Relaxed structures from a DFT study of a vacancy of Mo beside O on S's site in free-standing monolayer 2H-MoS2

They can include metastable forms and reference structures, such as a clean host or a free molecule. Learned potentials proposed many of the starting structures, and made any amorphous part.

A slab (Mo35OS71, charge -2, net moment 4 μB), relaxed in r2SCAN+rVV10:
107
Lattice="19.0338 0 0 -9.5169 16.4837 0 0 0 19" pbc="T T F"
S -0.001 1.935 7.835
S 3.11 1.825 8.032
S 15.922 1.824 8.033
S -1.599 4.619 7.998
S 1.597 4.619 7.998
S 4.752 4.569 8.04
S 14.281 4.569 8.041
S -3.176 7.341 8.03
S 3.175 7.341 8.029
S -0.001 7.368 8.007
S -4.755 10.072 8.041
S -1.587 10.092 8.033
S 1.585 10.092 8.033
S 4.753 10.073 8.04
S 7.927 10.064 8.045
S 11.105 10.064 8.045
S -6.325 12.806 8.025
S -3.166 12.824 8.04
S -0.001 12.833 8.042
S 3.164 12.824 8.04
S 6.323 12.806 8.026
S 9.516 12.82 8.031
S -4.769 15.559 8.032
S 4.768 15.559 8.034
S 6.32 1.829 8.055
S 9.516 1.832 8.061
S 12.713 1.829 8.055
S 7.927 4.567 8.059
S 11.106 4.568 8.059
S 6.342 7.317 8.05
S 9.516 7.314 8.056
S 12.69 7.317 8.051
S 7.981 15.549 8.058
S -7.983 15.551 8.06
S -1.59 15.574 8.051
S 1.589 15.574 8.051
Mo -1.466 2.778 9.515
Mo 1.464 2.779 9.516
Mo -0.001 5.536 9.549
Mo 9.516 -0.001 9.609
Mo 4.71 2.741 9.593
Mo 7.916 2.739 9.612
Mo 11.117 2.739 9.613
Mo 14.322 2.74 9.594
Mo -3.17 5.511 9.581
Mo 3.169 5.511 9.58
Mo 6.333 5.484 9.605
Mo 9.516 5.484 9.613
Mo 12.7 5.484 9.606
Mo -4.753 8.244 9.597
Mo 4.752 8.244 9.597
Mo 7.927 8.235 9.605
Mo 11.106 8.235 9.605
Mo -1.585 8.259 9.582
Mo 1.583 8.259 9.581
Mo -6.337 10.983 9.596
Mo -3.169 10.994 9.595
Mo -0.001 11 9.593
Mo 3.168 10.994 9.595
Mo 6.336 10.983 9.596
Mo 9.516 10.985 9.593
Mo -7.906 13.717 9.575
Mo -4.756 13.731 9.592
Mo -1.586 13.74 9.601
Mo 1.585 13.74 9.601
Mo 4.754 13.73 9.592
Mo 7.904 13.719 9.575
Mo -6.372 16.456 9.581
Mo -3.188 16.478 9.602
Mo 3.186 16.478 9.601
Mo 6.373 16.456 9.582
O -0.001 2.083 10.588
S 3.036 1.823 11.106
S 15.996 1.823 11.106
S -1.555 4.587 11.111
S 1.554 4.588 11.111
S 4.726 4.567 11.148
S 14.306 4.567 11.149
S -3.16 7.331 11.145
S -0.001 7.339 11.13
S 3.159 7.331 11.144
S -1.584 10.079 11.147
S 1.582 10.079 11.147
S 9.516 12.84 11.127
S -8.025 15.593 11.063
S -4.788 15.561 11.149
S 4.786 15.561 11.148
S 8.019 15.59 11.069
S 6.3 1.826 11.154
S 9.516 1.828 11.164
S 12.733 1.826 11.155
S 7.919 4.57 11.164
S 11.113 4.57 11.165
S 6.334 7.321 11.156
S 9.516 7.322 11.161
S 12.698 7.321 11.157
S -4.753 10.074 11.153
S 4.751 10.074 11.152
S 7.929 10.076 11.152
S 11.103 10.076 11.152
S -6.339 12.821 11.152
S -3.173 12.822 11.153
S -0.001 12.825 11.155
S 3.171 12.822 11.153
S 6.337 12.821 11.152
S -1.597 15.569 11.159
S 1.595 15.569 11.159

A slab (Mo35OS71, charge -2), relaxed in HSE06:
107
Lattice="18.902 0 0 -9.451 16.3696 0 0 0 19" pbc="T T F"
S 0.064 2.055 7.799
S 3.187 1.892 7.996
S -1.57 4.601 8.017
S 1.629 4.641 8.006
S 0.001 7.333 8.036
S -4.732 15.478 8.034
S 6.326 1.83 8.077
S 9.48 1.821 8.09
S 12.655 1.807 8.089
S 15.879 1.76 8.09
S 7.904 4.549 8.089
S 11.056 4.534 8.093
S 14.207 4.517 8.073
S 4.761 4.581 8.063
S -3.152 7.291 8.066
S 3.163 7.314 8.059
S 6.315 7.281 8.09
S 9.468 7.265 8.097
S 12.616 7.261 8.089
S -4.733 10.012 8.078
S -1.591 10.03 8.069
S 1.562 10.026 8.072
S 4.708 9.996 8.082
S 7.871 9.984 8.098
S 11.032 9.989 8.098
S -6.34 12.745 8.067
S -0.019 12.743 8.077
S 3.122 12.72 8.083
S 6.257 12.676 8.09
S 9.413 12.691 8.071
S -3.18 12.753 8.083
S 4.688 15.419 8.084
S 7.782 15.357 8.1
S -1.573 15.467 8.073
S 1.568 15.457 8.087
S -8.261 15.696 8.549
Mo -1.355 2.779 9.523
Mo 1.588 2.801 9.488
Mo 6.298 -0.001 9.612
Mo 9.449 -0.001 9.632
Mo 3.206 0.11 9.566
Mo 7.898 2.731 9.631
Mo 11.069 2.717 9.637
Mo 14.26 2.703 9.617
Mo 4.731 2.761 9.599
Mo 9.477 5.447 9.641
Mo 12.639 5.436 9.632
Mo -3.134 5.464 9.603
Mo 0.019 5.51 9.559
Mo 3.173 5.503 9.598
Mo 6.321 5.463 9.629
Mo -4.716 8.19 9.627
Mo -1.574 8.206 9.607
Mo 1.572 8.206 9.608
Mo 4.72 8.189 9.631
Mo 7.886 8.173 9.643
Mo 11.045 8.169 9.64
Mo -6.295 10.922 9.631
Mo -3.166 10.926 9.623
Mo -0.018 10.926 9.622
Mo 3.13 10.908 9.632
Mo 6.269 10.876 9.642
Mo 9.447 10.891 9.642
Mo 7.843 13.546 9.639
Mo 1.554 13.636 9.633
Mo 4.686 13.607 9.638
Mo 10.964 13.57 9.621
Mo -4.771 13.676 9.613
Mo -1.592 13.655 9.624
Mo 6.302 16.247 9.628
Mo 3.145 16.357 9.634
O 0.053 2.058 10.524
S -8.288 15.751 10.57
S 15.951 1.78 11.1
S 3.09 1.883 11.122
S -1.512 4.553 11.117
S 1.578 4.568 11.103
S 0.001 7.287 11.145
S 6.293 1.825 11.154
S 9.474 1.818 11.178
S 12.673 1.812 11.173
S 7.892 4.543 11.181
S 11.064 4.533 11.182
S 14.236 4.514 11.164
S 4.727 4.564 11.157
S -3.131 7.274 11.16
S 3.139 7.288 11.167
S 6.302 7.272 11.181
S 9.47 7.264 11.188
S 12.63 7.259 11.179
S -4.725 10.012 11.177
S -1.589 10.015 11.167
S 1.552 10.006 11.171
S 4.698 9.988 11.19
S 7.87 9.985 11.189
S 11.043 9.994 11.179
S -0.027 12.737 11.176
S 3.116 12.717 11.188
S 6.256 12.68 11.191
S 9.428 12.705 11.201
S -6.333 12.762 11.178
S -3.188 12.759 11.157
S 4.693 15.427 11.183
S 7.779 15.371 11.174
S -4.771 15.503 11.156
S -1.591 15.469 11.173
S 1.564 15.456 11.181

A slab (Mo35OS71, charge -2), relaxed in HSE06:
107
Lattice="18.902 0 0 -9.451 16.3696 0 0 0 19" pbc="T T F"
S -0.003 2.109 7.785
S -1.602 4.634 8.025
S 1.603 4.628 8.026
S 0 7.34 8.047
S 3.081 1.795 8.076
S 6.28 1.814 8.101
S 9.451 1.819 8.113
S 12.623 1.814 8.101
S 15.825 1.792 8.076
S 4.727 4.532 8.086
S 7.875 4.54 8.109
S 11.028 4.54 8.109
S 14.177 4.532 8.087
S -3.162 7.304 8.078
S 3.162 7.303 8.077
S 6.304 7.271 8.106
S 9.452 7.268 8.113
S 12.599 7.271 8.106
S -4.726 10.009 8.1
S -1.578 10.028 8.087
S 1.578 10.027 8.087
S 4.726 10.009 8.099
S 7.878 10 8.114
S 11.026 10 8.114
S -6.302 12.723 8.116
S -3.146 12.732 8.1
S -0.001 12.741 8.098
S 3.144 12.731 8.099
S 6.301 12.721 8.115
S 9.451 12.736 8.11
S -4.706 15.44 8.097
S 4.701 15.437 8.095
S -7.872 15.457 8.134
S -1.572 15.461 8.105
S 1.571 15.46 8.105
S 7.858 15.45 8.123
Mo -1.448 2.799 9.511
Mo 1.456 2.794 9.515
Mo 6.304 -0.001 9.649
Mo 4.678 2.712 9.629
Mo 14.226 2.712 9.629
Mo 6.291 5.446 9.647
Mo 12.612 5.446 9.647
Mo -3.155 5.481 9.615
Mo 0 5.518 9.568
Mo 3.156 5.48 9.614
Mo -4.722 8.19 9.645
Mo -1.574 8.205 9.623
Mo 1.575 8.204 9.622
Mo 4.722 8.189 9.644
Mo -3.147 10.916 9.647
Mo 0 10.922 9.641
Mo 3.147 10.916 9.646
Mo -6.333 16.285 9.634
Mo 6.329 16.278 9.631
Mo 3.147 16.368 9.649
Mo 7.861 2.723 9.654
Mo 11.042 2.723 9.654
Mo 9.452 5.448 9.657
Mo 7.875 8.177 9.657
Mo 11.028 8.177 9.658
Mo -6.291 10.902 9.656
Mo 6.291 10.901 9.655
Mo 9.452 10.911 9.661
Mo -4.71 13.632 9.653
Mo -1.573 13.64 9.651
Mo 1.572 13.639 9.651
Mo 4.708 13.631 9.652
Mo 7.891 13.632 9.66
Mo 11.012 13.635 9.662
Mo 0 16.368 9.655
O 0 2.122 10.571
S 2.989 1.817 11.115
S 15.919 1.813 11.11
S -1.543 4.567 11.116
S 1.544 4.566 11.115
S 6.255 1.819 11.189
S 9.452 1.819 11.198
S 12.649 1.819 11.189
S 4.694 4.528 11.175
S 7.865 4.54 11.199
S 11.039 4.539 11.199
S 14.21 4.526 11.176
S -3.139 7.28 11.178
S 0.001 7.289 11.159
S 3.139 7.279 11.178
S 6.29 7.266 11.195
S 9.451 7.267 11.204
S 12.613 7.265 11.195
S -4.717 10.001 11.2
S -1.571 10.005 11.186
S 1.571 10.005 11.186
S 4.717 10 11.199
S 7.872 9.999 11.204
S 11.03 9.999 11.204
S -6.294 12.723 11.198
S -3.144 12.728 11.201
S 0 12.731 11.198
S 3.143 12.727 11.201
S 6.294 12.723 11.196
S 9.45 12.737 11.215
S -7.85 15.46 11.177
S -4.718 15.452 11.194
S -1.577 15.46 11.199
S 1.576 15.46 11.199
S 4.716 15.45 11.193
S 7.848 15.462 11.172

A slab (Mo35OS71, charge -2, net moment 2 μB), relaxed in HSE06:
107
Lattice="18.902 0 0 -9.451 16.3696 0 0 0 19" pbc="T T F"
S -0.002 1.993 7.833
S -1.597 4.603 8.009
S 1.596 4.604 8.008
S -3.157 7.29 8.048
S 0 7.318 8.023
S 3.157 7.291 8.048
S -7.781 15.402 8.042
S 3.091 1.796 8.053
S 6.284 1.821 8.068
S 9.451 1.824 8.077
S 12.618 1.822 8.07
S 15.809 1.795 8.058
S 4.726 4.539 8.056
S 7.875 4.545 8.075
S 11.026 4.545 8.075
S 14.176 4.539 8.058
S 6.304 7.275 8.072
S 9.45 7.276 8.076
S 12.598 7.274 8.072
S -4.717 9.997 8.061
S -1.573 10.014 8.052
S 1.573 10.014 8.052
S 4.717 9.998 8.063
S 7.879 10.012 8.072
S 11.022 10.012 8.071
S -6.258 12.702 8.06
S -3.128 12.722 8.057
S 0 12.733 8.06
S 3.129 12.723 8.058
S 6.259 12.704 8.063
S 9.45 12.783 8.075
S -4.682 15.44 8.057
S 4.686 15.442 8.061
S 7.791 15.407 8.055
S -1.564 15.459 8.065
S 1.565 15.46 8.065
Mo -1.453 2.779 9.515
Mo 1.45 2.779 9.512
Mo 9.451 -0.001 9.617
Mo 4.684 2.723 9.599
Mo 7.865 2.728 9.619
Mo 11.036 2.728 9.62
Mo 14.217 2.724 9.603
Mo -3.156 5.473 9.591
Mo 0 5.502 9.553
Mo 3.155 5.473 9.589
Mo 6.294 5.452 9.615
Mo 9.451 5.456 9.623
Mo 12.607 5.452 9.615
Mo -4.719 8.185 9.61
Mo -1.573 8.196 9.593
Mo 1.572 8.196 9.593
Mo 4.719 8.185 9.61
Mo 7.876 8.189 9.619
Mo 11.025 8.189 9.619
Mo -6.284 10.896 9.613
Mo -3.139 10.909 9.609
Mo 0 10.914 9.605
Mo 3.139 10.909 9.609
Mo 6.283 10.897 9.615
Mo 9.451 10.936 9.613
Mo -4.689 13.622 9.607
Mo -1.566 13.637 9.612
Mo 1.566 13.637 9.613
Mo 4.69 13.623 9.61
Mo -7.81 13.654 9.599
Mo 7.811 13.656 9.601
Mo -6.287 16.309 9.594
Mo 6.286 16.312 9.603
Mo -3.133 16.367 9.61
Mo 3.133 16.367 9.612
O 0.001 2.081 10.559
S 3.019 1.802 11.097
S 15.881 1.805 11.102
S 4.7 4.534 11.148
S 14.201 4.536 11.15
S -1.547 4.561 11.109
S 1.547 4.56 11.107
S -3.139 7.276 11.148
S 0 7.282 11.133
S 3.139 7.275 11.148
S 9.452 12.798 11.133
S -7.803 15.433 11.128
S -4.696 15.447 11.15
S 7.796 15.433 11.14
S 6.264 1.821 11.154
S 9.45 1.821 11.163
S 12.637 1.821 11.156
S 7.867 4.545 11.166
S 11.033 4.545 11.166
S 6.294 7.274 11.16
S 9.451 7.279 11.167
S 12.607 7.274 11.16
S -4.712 9.996 11.161
S -1.569 9.999 11.153
S 1.568 9.999 11.153
S 4.712 9.996 11.162
S 7.879 10.018 11.161
S 11.023 10.018 11.16
S -6.265 12.713 11.154
S -3.131 12.721 11.163
S 0 12.726 11.161
S 3.131 12.721 11.164
S 6.266 12.715 11.157
S 4.693 15.447 11.153
S -1.569 15.457 11.163
S 1.569 15.457 11.164

A slab (Mo35OS71, charge -2, net moment 4 μB), relaxed in HSE06:
107
Lattice="18.902 0 0 -9.451 16.3696 0 0 0 19" pbc="T T F"
S 0.001 1.946 7.844
S 3.086 1.813 8.044
S 15.817 1.811 8.044
S 4.72 4.538 8.05
S 14.183 4.537 8.049
S -1.587 4.593 8.007
S 1.588 4.594 8.007
S -3.154 7.291 8.038
S 0 7.321 8.017
S 3.154 7.292 8.039
S -4.721 10.002 8.05
S -1.575 10.022 8.042
S 1.575 10.022 8.042
S -6.279 12.715 8.034
S -3.144 12.735 8.049
S 3.143 12.734 8.049
S 6.278 12.714 8.035
S 9.45 12.728 8.044
S -4.736 15.449 8.041
S 4.737 15.449 8.043
S 6.276 1.816 8.063
S 9.451 1.819 8.068
S 12.626 1.816 8.062
S 7.872 4.536 8.066
S 11.03 4.536 8.066
S 6.299 7.266 8.059
S 9.451 7.262 8.064
S 12.603 7.265 8.059
S 4.721 10.002 8.05
S 7.872 9.993 8.055
S 11.029 9.993 8.055
S 0 12.744 8.051
S -7.935 15.44 8.079
S 7.927 15.434 8.071
S -1.579 15.466 8.059
S 1.579 15.466 8.059
Mo -1.457 2.769 9.518
Mo 1.458 2.77 9.517
Mo 9.451 -0.001 9.608
Mo 4.679 2.723 9.594
Mo 7.862 2.72 9.611
Mo 11.04 2.72 9.611
Mo 14.223 2.722 9.594
Mo 6.291 5.446 9.605
Mo 9.451 5.445 9.612
Mo 12.612 5.446 9.605
Mo -3.149 5.474 9.582
Mo 0.001 5.503 9.551
Mo 3.149 5.475 9.582
Mo -4.72 8.186 9.598
Mo -1.573 8.203 9.583
Mo 1.573 8.203 9.583
Mo 4.72 8.186 9.599
Mo 7.873 8.176 9.606
Mo 11.029 8.176 9.605
Mo -6.292 10.905 9.597
Mo -3.147 10.917 9.596
Mo 0 10.924 9.594
Mo 3.146 10.917 9.597
Mo 6.292 10.904 9.598
Mo 9.451 10.904 9.595
Mo -7.846 13.614 9.58
Mo -4.722 13.633 9.594
Mo -1.575 13.645 9.601
Mo 1.574 13.644 9.601
Mo 4.721 13.633 9.594
Mo 7.846 13.616 9.579
Mo -6.324 16.34 9.584
Mo 6.328 16.339 9.585
Mo -3.166 16.364 9.602
Mo 3.165 16.364 9.601
O 0.002 2.081 10.581
S 3.016 1.813 11.097
S 6.258 1.814 11.146
S 12.645 1.814 11.146
S 15.886 1.812 11.098
S 4.696 4.536 11.141
S 14.207 4.536 11.14
S -1.544 4.562 11.105
S 1.545 4.562 11.105
S -3.138 7.28 11.137
S 0 7.291 11.124
S 3.138 7.281 11.138
S 6.291 7.268 11.149
S 12.611 7.268 11.148
S -4.719 10.003 11.146
S -1.572 10.01 11.14
S 1.571 10.01 11.14
S 4.718 10.003 11.146
S 7.875 10.003 11.146
S 11.028 10.003 11.145
S -6.291 12.728 11.148
S -3.149 12.733 11.146
S 0 12.736 11.147
S 3.148 12.733 11.147
S 6.29 12.728 11.148
S 9.45 12.746 11.12
S -7.968 15.476 11.059
S -4.753 15.451 11.144
S -1.585 15.462 11.15
S 1.585 15.462 11.15
S 4.752 15.452 11.142
S 7.96 15.472 11.067
S 9.451 1.815 11.155
S 7.866 4.538 11.156
S 11.037 4.538 11.155
S 9.451 7.269 11.153

A slab (Mo35OS71, charge +1, net moment 1 μB), relaxed in HSE06:
107
Lattice="18.902 0 0 -9.451 16.3696 0 0 0 19" pbc="T T F"
S 0.038 2.1 7.781
S 3.14 1.822 8.031
S -1.597 4.625 7.998
S 4.749 4.562 8.049
S 1.62 4.656 7.994
S -0.005 7.34 8.02
S 3.164 7.308 8.05
S 6.308 1.829 8.078
S 9.466 1.822 8.083
S 12.628 1.813 8.075
S 15.825 1.786 8.052
S 7.893 4.544 8.08
S 11.038 4.536 8.083
S 14.182 4.525 8.061
S -3.163 7.293 8.055
S 6.313 7.273 8.077
S 9.461 7.261 8.088
S 12.603 7.259 8.083
S -4.734 9.996 8.082
S -1.593 10.027 8.064
S 1.564 10.027 8.06
S 4.716 9.998 8.07
S 7.88 9.983 8.089
S 11.028 9.982 8.099
S -6.313 12.707 8.071
S -3.173 12.74 8.092
S -0.018 12.744 8.072
S 3.124 12.725 8.071
S 6.264 12.692 8.082
S 9.425 12.71 8.1
S 4.681 15.432 8.073
S 7.789 15.391 8.082
S -4.71 15.451 8.054
S -1.573 15.468 8.077
S 1.563 15.462 8.079
S -8.184 15.624 8.573
Mo -1.443 2.795 9.493
Mo 1.464 2.828 9.486
Mo 0.007 5.517 9.544
Mo 3.264 0.038 9.619
Mo 6.299 0.005 9.623
Mo 9.449 0.005 9.63
Mo 12.592 -0.002 9.626
Mo 7.885 2.728 9.628
Mo 11.051 2.721 9.631
Mo 14.233 2.706 9.606
Mo 4.702 2.753 9.6
Mo 9.464 5.445 9.635
Mo 12.62 5.436 9.626
Mo -3.15 5.465 9.591
Mo 3.175 5.485 9.588
Mo 6.306 5.454 9.621
Mo -1.579 8.2 9.6
Mo 1.57 8.203 9.597
Mo 4.725 8.186 9.618
Mo 7.881 8.168 9.635
Mo 11.035 8.163 9.64
Mo 14.179 8.177 9.626
Mo -3.164 10.912 9.627
Mo -0.015 10.924 9.616
Mo 3.136 10.911 9.62
Mo 6.283 10.881 9.63
Mo 9.446 10.889 9.648
Mo 12.606 10.896 9.643
Mo 1.557 13.64 9.625
Mo 4.69 13.617 9.627
Mo -4.765 13.654 9.633
Mo -1.586 13.652 9.628
Mo 6.296 16.282 9.606
Mo 11.043 13.52 9.654
Mo 7.815 13.585 9.653
O 0.039 2.124 10.552
S -8.217 15.684 10.64
S 3.059 1.848 11.113
S 15.917 1.8 11.092
S -1.532 4.558 11.095
S 1.556 4.58 11.095
S -0.002 7.288 11.137
S 6.282 1.838 11.16
S 9.464 1.822 11.179
S 12.652 1.818 11.17
S 7.88 4.543 11.178
S 11.047 4.534 11.18
S 14.217 4.518 11.157
S 4.716 4.555 11.158
S 12.618 7.25 11.181
S -3.136 7.267 11.157
S 3.141 7.284 11.152
S 6.296 7.266 11.174
S 9.457 7.257 11.187
S -4.718 9.985 11.185
S -1.581 10.004 11.165
S 1.559 10.004 11.161
S 4.704 9.988 11.175
S 7.865 9.979 11.188
S 11.032 9.976 11.191
S -6.295 12.711 11.219
S -3.166 12.738 11.168
S -0.016 12.734 11.174
S 3.121 12.72 11.178
S 6.243 12.681 11.186
S 9.42 12.709 11.205
S 4.698 15.442 11.169
S 7.766 15.372 11.189
S -4.717 15.465 11.191
S -1.577 15.469 11.178
S 1.568 15.46 11.176

A slab (Mo35OS71, net moment 2 μB), relaxed in HSE06:
107
Lattice="18.902 0 0 -9.451 16.3696 0 0 0 19" pbc="T T F"
S 0.036 2.076 7.801
S 3.149 1.864 8.021
S -1.59 4.614 8.013
S 1.617 4.649 8
S -0.005 7.335 8.028
S -4.704 15.46 8.036
S 6.315 1.828 8.076
S 9.47 1.823 8.086
S 12.638 1.813 8.082
S 15.847 1.77 8.076
S 7.895 4.546 8.083
S 11.043 4.536 8.087
S 14.19 4.522 8.067
S 4.752 4.565 8.058
S -3.161 7.291 8.061
S 3.162 7.306 8.054
S 6.312 7.275 8.081
S 9.462 7.264 8.09
S 12.606 7.261 8.084
S -4.733 10.001 8.079
S -1.592 10.026 8.066
S 1.562 10.022 8.064
S 4.71 9.992 8.075
S 7.875 9.985 8.089
S 11.026 9.989 8.095
S -6.307 12.719 8.061
S -3.168 12.742 8.085
S -0.019 12.741 8.074
S 3.117 12.719 8.073
S 6.246 12.678 8.083
S 9.415 12.718 8.088
S 4.674 15.425 8.078
S 7.752 15.36 8.075
S -1.569 15.467 8.075
S 1.562 15.459 8.08
S -8.194 15.646 8.54
Mo -1.404 2.79 9.517
Mo 1.516 2.824 9.491
Mo 3.254 0.049 9.589
Mo 6.305 0.003 9.618
Mo 9.449 0.003 9.63
Mo 7.887 2.73 9.629
Mo 11.056 2.721 9.633
Mo 14.244 2.707 9.613
Mo 4.718 2.751 9.602
Mo 9.467 5.447 9.636
Mo 12.624 5.438 9.629
Mo -3.148 5.465 9.599
Mo 0.009 5.513 9.554
Mo 3.17 5.49 9.594
Mo 6.312 5.457 9.624
Mo -4.723 8.182 9.626
Mo -1.579 8.202 9.604
Mo 1.57 8.202 9.602
Mo 4.722 8.183 9.623
Mo 7.881 8.172 9.637
Mo 11.036 8.169 9.638
Mo -6.298 10.907 9.634
Mo -3.163 10.917 9.624
Mo -0.016 10.922 9.618
Mo 3.13 10.906 9.624
Mo 6.276 10.875 9.634
Mo 9.443 10.896 9.641
Mo 11.039 13.544 9.631
Mo 1.554 13.637 9.628
Mo 4.68 13.609 9.63
Mo 7.797 13.58 9.64
Mo -4.756 13.661 9.622
Mo -1.586 13.652 9.625
Mo 6.281 16.268 9.62
Mo 3.136 16.363 9.629
O 0.033 2.11 10.562
S -8.243 15.71 10.591
S 15.925 1.785 11.102
S 3.061 1.871 11.11
S -1.529 4.56 11.109
S 1.562 4.579 11.104
S -0.003 7.288 11.142
S 6.287 1.83 11.16
S 9.467 1.821 11.178
S 12.658 1.817 11.171
S 7.884 4.543 11.179
S 11.051 4.535 11.181
S 14.22 4.518 11.162
S 4.721 4.554 11.158
S -3.138 7.271 11.159
S 3.139 7.283 11.16
S 6.298 7.268 11.177
S 9.46 7.262 11.186
S 12.618 7.256 11.179
S -4.723 9.996 11.179
S -1.585 10.007 11.166
S 1.555 10.002 11.165
S 4.7 9.984 11.18
S 7.869 9.984 11.187
S 11.031 9.989 11.183
S -6.299 12.731 11.199
S -3.169 12.744 11.164
S -0.021 12.733 11.175
S 3.114 12.714 11.182
S 6.237 12.677 11.186
S 9.421 12.726 11.188
S 4.681 15.432 11.175
S 7.74 15.36 11.195
S -4.731 15.479 11.182
S -1.58 15.468 11.176
S 1.563 15.458 11.178

A slab (Mo35OS71, charge -1, net moment 1 μB), relaxed in HSE06:
107
Lattice="18.902 0 0 -9.451 16.3696 0 0 0 19" pbc="T T F"
S 0.056 2.09 7.796
S 3.151 1.867 8.022
S -1.585 4.609 8.022
S 1.623 4.664 8.005
S -0.001 7.34 8.036
S -4.71 15.455 8.035
S 6.314 1.826 8.081
S 9.474 1.821 8.093
S 12.643 1.81 8.09
S 15.851 1.778 8.08
S 7.897 4.545 8.091
S 11.047 4.535 8.095
S 14.195 4.522 8.076
S 4.753 4.571 8.063
S -3.156 7.293 8.067
S 3.165 7.315 8.062
S 6.313 7.277 8.091
S 9.465 7.262 8.098
S 12.611 7.26 8.092
S -4.731 10.006 8.083
S -1.588 10.029 8.073
S 1.567 10.028 8.073
S 4.714 9.998 8.083
S 7.873 9.981 8.098
S 11.033 9.985 8.101
S -6.33 12.731 8.072
S -3.172 12.743 8.09
S -0.013 12.743 8.081
S 3.13 12.725 8.084
S 6.266 12.682 8.089
S 9.423 12.689 8.076
S 4.698 15.429 8.086
S 7.812 15.379 8.108
S -1.567 15.466 8.08
S 1.572 15.459 8.089
S -8.232 15.675 8.56
Mo -1.41 2.781 9.522
Mo 1.515 2.833 9.487
Mo 3.247 0.048 9.588
Mo 6.302 -0.001 9.621
Mo 9.453 0.001 9.636
Mo 7.888 2.728 9.635
Mo 11.06 2.719 9.64
Mo 14.246 2.705 9.621
Mo 4.717 2.755 9.603
Mo 9.47 5.445 9.644
Mo 12.629 5.437 9.636
Mo -3.142 5.468 9.605
Mo 0.014 5.518 9.559
Mo 3.174 5.499 9.601
Mo 6.313 5.458 9.631
Mo -4.719 8.186 9.631
Mo -1.575 8.205 9.61
Mo 1.573 8.207 9.61
Mo 4.724 8.189 9.632
Mo 7.884 8.17 9.644
Mo 11.04 8.166 9.644
Mo -6.292 10.913 9.638
Mo -3.162 10.919 9.629
Mo -0.013 10.926 9.626
Mo 3.137 10.911 9.633
Mo 6.276 10.879 9.642
Mo 9.448 10.888 9.645
Mo 1.561 13.638 9.635
Mo 4.697 13.615 9.638
Mo 7.851 13.563 9.638
Mo 10.981 13.553 9.63
Mo -4.763 13.66 9.623
Mo -1.586 13.652 9.63
Mo 6.314 16.27 9.628
Mo 3.149 16.363 9.636
O 0.049 2.111 10.556
S -8.265 15.734 10.59
S 15.931 1.796 11.111
S 3.058 1.871 11.107
S -1.524 4.558 11.111
S 1.566 4.584 11.108
S 0 7.292 11.148
S 6.283 1.826 11.161
S 9.468 1.819 11.183
S 12.662 1.814 11.178
S 7.885 4.541 11.184
S 11.055 4.534 11.187
S 14.225 4.519 11.168
S 4.721 4.556 11.163
S -3.134 7.274 11.165
S 3.142 7.289 11.168
S 6.3 7.269 11.183
S 9.465 7.261 11.192
S 12.624 7.257 11.185
S -4.722 10.003 11.184
S -1.583 10.012 11.171
S 1.559 10.008 11.173
S 4.704 9.991 11.19
S 7.87 9.983 11.191
S 11.04 9.988 11.185
S -6.323 12.745 11.191
S -3.176 12.747 11.166
S -0.018 12.737 11.18
S 3.127 12.721 11.188
S 6.265 12.686 11.19
S 9.431 12.702 11.204
S 4.705 15.436 11.182
S 7.801 15.386 11.168
S -4.739 15.475 11.183
S -1.581 15.467 11.178
S 1.572 15.458 11.184

A slab (Mo35OS71, charge -1, net moment 1 μB), relaxed in HSE06:
107
Lattice="18.902 0 0 -9.451 16.3696 0 0 0 19" pbc="T T F"
S 0.007 2.016 7.811
S -6.234 12.644 7.929
S -7.797 15.409 7.855
S -4.629 15.459 7.937
S 3.122 1.867 7.971
S -1.599 4.606 8.015
S 1.601 4.64 7.994
S 0.001 7.325 8.03
S -4.708 9.972 8.041
S -1.566 10.01 8.047
S -3.111 12.717 8.02
S 9.39 12.735 8.011
S 6.306 1.838 8.056
S 9.464 1.828 8.091
S 12.623 1.821 8.095
S 15.805 1.789 8.08
S 7.883 4.548 8.091
S 11.03 4.54 8.096
S 14.178 4.533 8.077
S 4.739 4.553 8.06
S -3.155 7.283 8.055
S 3.162 7.299 8.06
S 6.305 7.271 8.09
S 9.449 7.264 8.09
S 12.6 7.259 8.079
S 1.577 10.016 8.065
S 4.713 9.992 8.081
S 7.868 9.992 8.077
S 11.018 9.983 8.052
S 0.011 12.735 8.06
S 3.127 12.723 8.078
S 6.229 12.685 8.067
S 4.693 15.444 8.09
S 7.771 15.378 8.058
S -1.54 15.469 8.051
S 1.574 15.463 8.083
Mo -7.769 13.586 9.431
Mo -6.235 16.329 9.424
Mo -1.452 2.781 9.52
Mo 1.469 2.795 9.466
Mo -4.718 13.641 9.519
Mo 9.451 0.001 9.627
Mo 4.689 2.717 9.58
Mo 7.87 2.727 9.628
Mo 11.041 2.727 9.643
Mo 14.223 2.722 9.627
Mo 6.298 5.448 9.631
Mo 12.611 5.448 9.634
Mo -3.153 5.472 9.603
Mo 0.004 5.504 9.555
Mo 3.157 5.475 9.593
Mo 9.455 5.452 9.643
Mo -4.719 8.182 9.611
Mo -1.574 8.198 9.598
Mo 1.572 8.197 9.605
Mo 4.721 8.182 9.63
Mo 7.879 8.183 9.635
Mo 11.03 8.183 9.622
Mo -6.283 10.901 9.568
Mo -3.147 10.912 9.585
Mo -0.005 10.918 9.609
Mo 3.137 10.909 9.628
Mo 6.283 10.891 9.628
Mo 9.457 10.926 9.591
Mo -1.571 13.645 9.593
Mo 1.563 13.639 9.627
Mo 4.689 13.618 9.631
Mo 7.791 13.63 9.58
Mo 6.287 16.322 9.637
Mo -3.141 16.367 9.572
Mo 3.137 16.367 9.636
S -8.594 15.845 9.657
O 0.02 2.087 10.543
S 2.994 1.748 11.031
S 6.255 1.803 11.139
S 15.893 1.81 11.125
S 1.552 4.545 11.096
S 4.695 4.516 11.149
S -1.537 4.559 11.116
S -0.003 7.282 11.14
S -4.722 10.015 11.14
S -1.585 10.012 11.148
S 11.038 10.031 11.139
S -3.174 12.747 11.11
S -6.294 12.772 11.079
S 9.497 12.83 11.063
S -4.78 15.453 11.066
S -1.595 15.458 11.149
S 9.447 1.817 11.18
S 12.64 1.82 11.181
S 7.868 4.538 11.183
S 11.038 4.545 11.189
S 14.208 4.539 11.17
S -3.14 7.282 11.156
S 3.136 7.27 11.162
S 6.297 7.269 11.18
S 9.459 7.281 11.181
S 12.611 7.279 11.17
S 1.558 10.001 11.165
S 4.712 9.993 11.181
S 7.898 10.023 11.165
S -0.021 12.732 11.161
S 3.124 12.72 11.184
S 6.273 12.708 11.168
S 4.696 15.444 11.178
S 7.795 15.401 11.172
S 1.562 15.457 11.181
